Relaxed structures from a DFT study of these cases, among others:
- an antiparallel bilayer of SnS2 on GaSe in AbbA BaC stacking; sites lettered from the bottom, anions in capitals, strained to a common lattice
- an antiparallel bilayer of SnS2 on GaSe in AbbA CbA stacking; sites lettered from the bottom, anions in capitals, strained to a common lattice
- an antiparallel bilayer of SnS2 on GaSe midway between AbbA BaC and AbbA CbA stacking; sites lettered from the bottom, anions in capitals, strained to a common lattice
- an antiparallel bilayer of SnS2 on GaSe in AbbA AcB stacking; sites lettered from the bottom, anions in capitals, strained to a common lattice
- an antiparallel bilayer of SnS2 on GaSe sliding from AbbA BaC to AbbA CbA stacking; sites lettered from the bottom, anions in capitals, strained to a common lattice
- an antiparallel bilayer of SnS2 on GaSe with its upper layer shifted 1/6 of the cell's long diagonal from AbbA AcB stacking; sites lettered from the bottom, anions in capitals, strained to a common lattice
- an antiparallel bilayer of SnS2 on GaSe with its upper layer shifted 5/12 of the cell's long diagonal from AbbA AcB stacking; sites lettered from the bottom, anions in capitals, strained to a common lattice
- an antiparallel bilayer of SnS2 on GaSe with its upper layer shifted 7/12 of the cell's long diagonal from AbbA AcB stacking; sites lettered from the bottom, anions in capitals, strained to a common lattice

They can include metastable forms, forms that only their symmetry keeps from distorting, and reference structures, such as a clean host or a free molecule. Many lattices were held, and may come from another functional.

A free-standing sheet (2 Ga, 2 S, 2 Se and 1 Sn atoms), relaxed in r2SCAN+rVV10:
7
Lattice="3.2076 -1.8519 0 3.2076 1.8519 0 0 0 25" pbc="T T F"
Se 0 0 6.732
Ga 2.138 0 7.916
Ga 2.138 0 10.346
Se 0 0 11.531
S 0 0 15.397
Sn 4.277 0 16.849
S 2.138 0 18.299

A free-standing sheet (2 Ga, 2 S, 2 Se and 1 Sn atoms), relaxed in r2SCAN+rVV10 with the layers' lateral shift held:
7
Lattice="3.2076 -1.8519 0 3.2076 1.8519 0 0 0 25" pbc="T T F"
Se 0.014 0 6.868
Ga 2.153 0 8.052
Ga 2.126 0 10.483
Se 6.399 0 11.667
S 1.076 0 15.242
Sn 5.343 0 16.694
S 3.203 0 18.144

A free-standing sheet (2 Ga, 2 S, 2 Se and 1 Sn atoms), relaxed in r2SCAN+rVV10:
7
Lattice="3.2076 -1.8519 0 3.2076 1.8519 0 0 0 25" pbc="T T F"
Se 0 0 7.075
Ga 2.138 0 8.259
Ga 2.138 0 10.689
Se 0 0 11.872
S 2.138 0 15.056
Sn 0 0 16.508
S 4.277 0 17.958

A free-standing sheet (2 Ga, 2 S, 2 Se and 1 Sn atoms), relaxed in r2SCAN+rVV10 with the layers' lateral shift held:
7
Lattice="3.2076 -1.8519 0 3.2076 1.8519 0 0 0 25" pbc="T T F"
Se 6.407 0 7.037
Ga 2.13 0 8.221
Ga 2.147 0 10.652
Se 0.009 0 11.835
S 2.672 0 15.082
Sn 0.535 0 16.534
S 4.812 0 17.984

A free-standing sheet (2 Ga, 2 S, 2 Se and 1 Sn atoms), relaxed in r2SCAN+rVV10 with the layers' lateral shift held:
7
Lattice="3.2076 -1.8519 0 3.2076 1.8519 0 0 0 25" pbc="T T F"
Se 6.413 0 7.011
Ga 2.136 0 8.195
Ga 2.142 0 10.625
Se 0.002 0 11.809
S 3.211 0 15.109
Sn 1.068 0 16.561
S 5.344 0 18.012

A free-standing sheet (2 Ga, 2 S, 2 Se and 1 Sn atoms), relaxed in r2SCAN+rVV10 with the layers' lateral shift held:
7
Lattice="3.2076 -1.8519 0 3.2076 1.8519 0 0 0 25" pbc="T T F"
Se 0.004 0 7.042
Ga 2.142 0 8.226
Ga 2.136 0 10.656
Se 6.41 0 11.839
S 3.748 0 15.076
Sn 1.602 0 16.528
S 5.877 0 17.979

A free-standing sheet (2 Ga, 2 S, 2 Se and 1 Sn atoms), relaxed in r2SCAN+rVV10:
7
Lattice="3.2076 -1.8519 0 3.2076 1.8519 0 0 0 25" pbc="T T F"
Se 0 0 7.081
Ga 2.138 0 8.266
Ga 2.138 0 10.696
Se 0 0 11.879
S 4.277 0 15.046
Sn 2.138 0 16.498
S 0 0 17.949

A free-standing sheet (2 Ga, 2 S, 2 Se and 1 Sn atoms), relaxed in r2SCAN+rVV10 with the layers' lateral shift held:
7
Lattice="3.2076 -1.8519 0 3.2076 1.8519 0 0 0 25" pbc="T T F"
Se 6.403 0 6.869
Ga 2.126 0 8.053
Ga 2.148 0 10.483
Se 0.014 0 11.667
S 5.337 0 15.241
Sn 3.21 0 16.693
S 1.075 0 18.144

A free-standing sheet (2 Ga, 2 S, 2 Se and 1 Sn atoms), relaxed in rev-vdW-DF2:
7
Lattice="3.2296 -1.8646 0 3.2296 1.8646 0 0 0 25" pbc="T T F"
Se 0 0 6.723
Ga 2.153 0 7.929
Ga 2.153 0 10.378
Se 0 0 11.586
S 0 0 15.355
Sn 4.306 0 16.827
S 2.153 0 18.295

A free-standing sheet (2 Ga, 2 S, 2 Se and 1 Sn atoms), relaxed in rev-vdW-DF2 with the layers' lateral shift held:
7
Lattice="3.2296 -1.8646 0 3.2296 1.8646 0 0 0 25" pbc="T T F"
Se 0.014 0 6.857
Ga 2.167 0 8.064
Ga 2.141 0 10.512
Se 6.443 0 11.719
S 1.085 0 15.203
Sn 5.379 0 16.675
S 3.224 0 18.143

A free-standing sheet (2 Ga, 2 S, 2 Se and 1 Sn atoms), relaxed in rev-vdW-DF2:
7
Lattice="3.2296 -1.8646 0 3.2296 1.8646 0 0 0 25" pbc="T T F"
Se 0 0 7.065
Ga 2.153 0 8.272
Ga 2.153 0 10.72
Se 0 0 11.926
S 2.153 0 15.017
Sn 0 0 16.489
S 4.306 0 17.956

A free-standing sheet (2 Ga, 2 S, 2 Se and 1 Sn atoms), relaxed in rev-vdW-DF2 with the layers' lateral shift held:
7
Lattice="3.2296 -1.8646 0 3.2296 1.8646 0 0 0 25" pbc="T T F"
Se 6.451 0 7.026
Ga 2.145 0 8.233
Ga 2.16 0 10.681
Se 0.008 0 11.888
S 2.691 0 15.044
Sn 0.539 0 16.517
S 4.844 0 17.984

A free-standing sheet (2 Ga, 2 S, 2 Se and 1 Sn atoms), relaxed in rev-vdW-DF2 with the layers' lateral shift held:
7
Lattice="3.2296 -1.8646 0 3.2296 1.8646 0 0 0 25" pbc="T T F"
Se 6.457 0 7.008
Ga 2.151 0 8.214
Ga 2.156 0 10.663
Se 0.001 0 11.87
S 3.235 0 15.06
Sn 1.075 0 16.533
S 5.379 0 18.001

A free-standing sheet (2 Ga, 2 S, 2 Se and 1 Sn atoms), relaxed in rev-vdW-DF2 with the layers' lateral shift held:
7
Lattice="3.2296 -1.8646 0 3.2296 1.8646 0 0 0 25" pbc="T T F"
Se 0.005 0 7.046
Ga 2.158 0 8.253
Ga 2.15 0 10.702
Se 6.452 0 11.908
S 3.777 0 15.016
Sn 1.612 0 16.489
S 5.915 0 17.957

A free-standing sheet (2 Ga, 2 S, 2 Se and 1 Sn atoms), relaxed in rev-vdW-DF2:
7
Lattice="3.2296 -1.8646 0 3.2296 1.8646 0 0 0 25" pbc="T T F"
Se 0 0 7.091
Ga 2.153 0 8.297
Ga 2.153 0 10.746
Se 0 0 11.953
S 4.306 0 14.981
Sn 2.153 0 16.454
S 0 0 17.922

A free-standing sheet (2 Ga, 2 S, 2 Se and 1 Sn atoms), relaxed in rev-vdW-DF2 with the layers' lateral shift held:
7
Lattice="3.2296 -1.8646 0 3.2296 1.8646 0 0 0 25" pbc="T T F"
Se 6.446 0 6.861
Ga 2.141 0 8.067
Ga 2.163 0 10.516
Se 0.015 0 11.723
S 5.371 0 15.198
Sn 3.234 0 16.67
S 1.084 0 18.139

A free-standing sheet (2 Ga, 2 S, 2 Se and 1 Sn atoms), relaxed in optB86b-vdW:
7
Lattice="3.2226 -1.8606 0 3.2226 1.8606 0 0 0 25" pbc="T T F"
Se 0 0 6.724
Ga 2.148 0 7.933
Ga 2.148 0 10.377
Se 0 0 11.587
S 0 0 15.351
Sn 4.297 0 16.823
S 2.148 0 18.293

A free-standing sheet (2 Ga, 2 S, 2 Se and 1 Sn atoms), relaxed in optB86b-vdW with the layers' lateral shift held:
7
Lattice="3.2226 -1.8606 0 3.2226 1.8606 0 0 0 25" pbc="T T F"
Se 0.015 0 6.857
Ga 2.163 0 8.066
Ga 2.136 0 10.51
Se 6.428 0 11.719
S 1.083 0 15.201
Sn 5.368 0 16.674
S 3.217 0 18.143

A free-standing sheet (2 Ga, 2 S, 2 Se and 1 Sn atoms), relaxed in optB86b-vdW:
7
Lattice="3.2226 -1.8606 0 3.2226 1.8606 0 0 0 25" pbc="T T F"
Se 0 0 7.062
Ga 2.148 0 8.271
Ga 2.148 0 10.715
Se 0 0 11.923
S 2.148 0 15.018
Sn 0 0 16.491
S 4.297 0 17.959

A free-standing sheet (2 Ga, 2 S, 2 Se and 1 Sn atoms), relaxed in optB86b-vdW with the layers' lateral shift held:
7
Lattice="3.2226 -1.8606 0 3.2226 1.8606 0 0 0 25" pbc="T T F"
Se 6.437 0 7.024
Ga 2.141 0 8.233
Ga 2.156 0 10.677
Se 0.008 0 11.885
S 2.685 0 15.044
Sn 0.538 0 16.517
S 4.834 0 17.986

A free-standing sheet (2 Ga, 2 S, 2 Se and 1 Sn atoms), relaxed in optB86b-vdW with the layers' lateral shift held:
7
Lattice="3.2226 -1.8606 0 3.2226 1.8606 0 0 0 25" pbc="T T F"
Se 6.443 0 7.005
Ga 2.146 0 8.214
Ga 2.152 0 10.658
Se 0.001 0 11.867
S 3.228 0 15.062
Sn 1.073 0 16.535
S 5.367 0 18.004

A free-standing sheet (2 Ga, 2 S, 2 Se and 1 Sn atoms), relaxed in optB86b-vdW with the layers' lateral shift held:
7
Lattice="3.2226 -1.8606 0 3.2226 1.8606 0 0 0 25" pbc="T T F"
Se 0.005 0 7.041
Ga 2.153 0 8.25
Ga 2.145 0 10.695
Se 6.438 0 11.903
S 3.768 0 15.02
Sn 1.609 0 16.494
S 5.902 0 17.963

A free-standing sheet (2 Ga, 2 S, 2 Se and 1 Sn atoms), relaxed in optB86b-vdW:
7
Lattice="3.2226 -1.8606 0 3.2226 1.8606 0 0 0 25" pbc="T T F"
Se 0 0 7.086
Ga 2.148 0 8.295
Ga 2.148 0 10.739
Se 0 0 11.947
S 4.297 0 14.985
Sn 2.148 0 16.458
S 0 0 17.928

A free-standing sheet (2 Ga, 2 S, 2 Se and 1 Sn atoms), relaxed in optB86b-vdW with the layers' lateral shift held:
7
Lattice="3.2226 -1.8606 0 3.2226 1.8606 0 0 0 25" pbc="T T F"
Se 6.432 0 6.86
Ga 2.135 0 8.069
Ga 2.159 0 10.513
Se 0.016 0 11.723
S 5.36 0 15.196
Sn 3.227 0 16.669
S 1.082 0 18.139

A free-standing sheet (2 Ga, 2 S, 2 Se and 1 Sn atoms), relaxed in LDA:
7
Lattice="3.1728 -1.8318 0 3.1728 1.8318 0 0 0 25" pbc="T T F"
Se 0 0 6.795
Ga 2.115 0 7.982
Ga 2.115 0 10.384
Se 0 0 11.573
S 0 0 15.307
Sn 4.23 0 16.764
S 2.115 0 18.219

A free-standing sheet (2 Ga, 2 S, 2 Se and 1 Sn atoms), relaxed in LDA with the layers' lateral shift held:
7
Lattice="3.1728 -1.8318 0 3.1728 1.8318 0 0 0 25" pbc="T T F"
Se 0.011 0 6.939
Ga 2.126 0 8.126
Ga 2.106 0 10.528
Se 6.333 0 11.717
S 1.064 0 15.141
Sn 5.286 0 16.599
S 3.169 0 18.053

A free-standing sheet (2 Ga, 2 S, 2 Se and 1 Sn atoms), relaxed in LDA:
7
Lattice="3.1728 -1.8318 0 3.1728 1.8318 0 0 0 25" pbc="T T F"
Se 0 0 7.175
Ga 2.115 0 8.362
Ga 2.115 0 10.765
Se 0 0 11.953
S 2.115 0 14.911
Sn 0 0 16.371
S 4.23 0 17.823

A free-standing sheet (2 Ga, 2 S, 2 Se and 1 Sn atoms), relaxed in LDA with the layers' lateral shift held:
7
Lattice="3.1728 -1.8318 0 3.1728 1.8318 0 0 0 25" pbc="T T F"
Se 6.337 0 7.133
Ga 2.107 0 8.32
Ga 2.123 0 10.722
Se 0.009 0 11.91
S 2.644 0 14.944
Sn 0.529 0 16.404
S 4.759 0 17.857

A free-standing sheet (2 Ga, 2 S, 2 Se and 1 Sn atoms), relaxed in LDA with the layers' lateral shift held:
7
Lattice="3.1728 -1.8318 0 3.1728 1.8318 0 0 0 25" pbc="T T F"
Se 6.342 0 7.111
Ga 2.111 0 8.298
Ga 2.12 0 10.7
Se 0.003 0 11.889
S 3.179 0 14.966
Sn 1.056 0 16.426
S 5.284 0 17.88

A free-standing sheet (2 Ga, 2 S, 2 Se and 1 Sn atoms), relaxed in LDA with the layers' lateral shift held:
7
Lattice="3.1728 -1.8318 0 3.1728 1.8318 0 0 0 25" pbc="T T F"
Se 0.004 0 7.152
Ga 2.119 0 8.339
Ga 2.113 0 10.742
Se 6.34 0 11.93
S 3.711 0 14.918
Sn 1.583 0 16.378
S 5.81 0 17.832

A free-standing sheet (2 Ga, 2 S, 2 Se and 1 Sn atoms), relaxed in LDA:
7
Lattice="3.1728 -1.8318 0 3.1728 1.8318 0 0 0 25" pbc="T T F"
Se 0 0 7.204
Ga 2.115 0 8.391
Ga 2.115 0 10.794
Se 0 0 11.982
S 4.23 0 14.871
Sn 2.115 0 16.332
S 0 0 17.786

A free-standing sheet (2 Ga, 2 S, 2 Se and 1 Sn atoms), relaxed in LDA with the layers' lateral shift held:
7
Lattice="3.1728 -1.8318 0 3.1728 1.8318 0 0 0 25" pbc="T T F"
Se 6.336 0 6.939
Ga 2.106 0 8.126
Ga 2.123 0 10.528
Se 0.012 0 11.717
S 5.279 0 15.14
Sn 3.176 0 16.598
S 1.063 0 18.052

A free-standing sheet (2 Ga, 2 S, 2 Se and 1 Sn atoms), relaxed in r2SCAN+rVV10 with the layers' lateral shift held:
7
Lattice="3.2076 -1.8519 0 3.2076 1.8519 0 0 0 25" pbc="T T F"
Se 3.206 1.837 6.952
Ga 2.136 -0.014 8.136
Ga 2.141 0.012 10.566
Se 3.209 -1.835 11.75
S 3.21 0.454 15.162
Sn 1.068 0.466 16.614
S 5.345 0.469 18.064
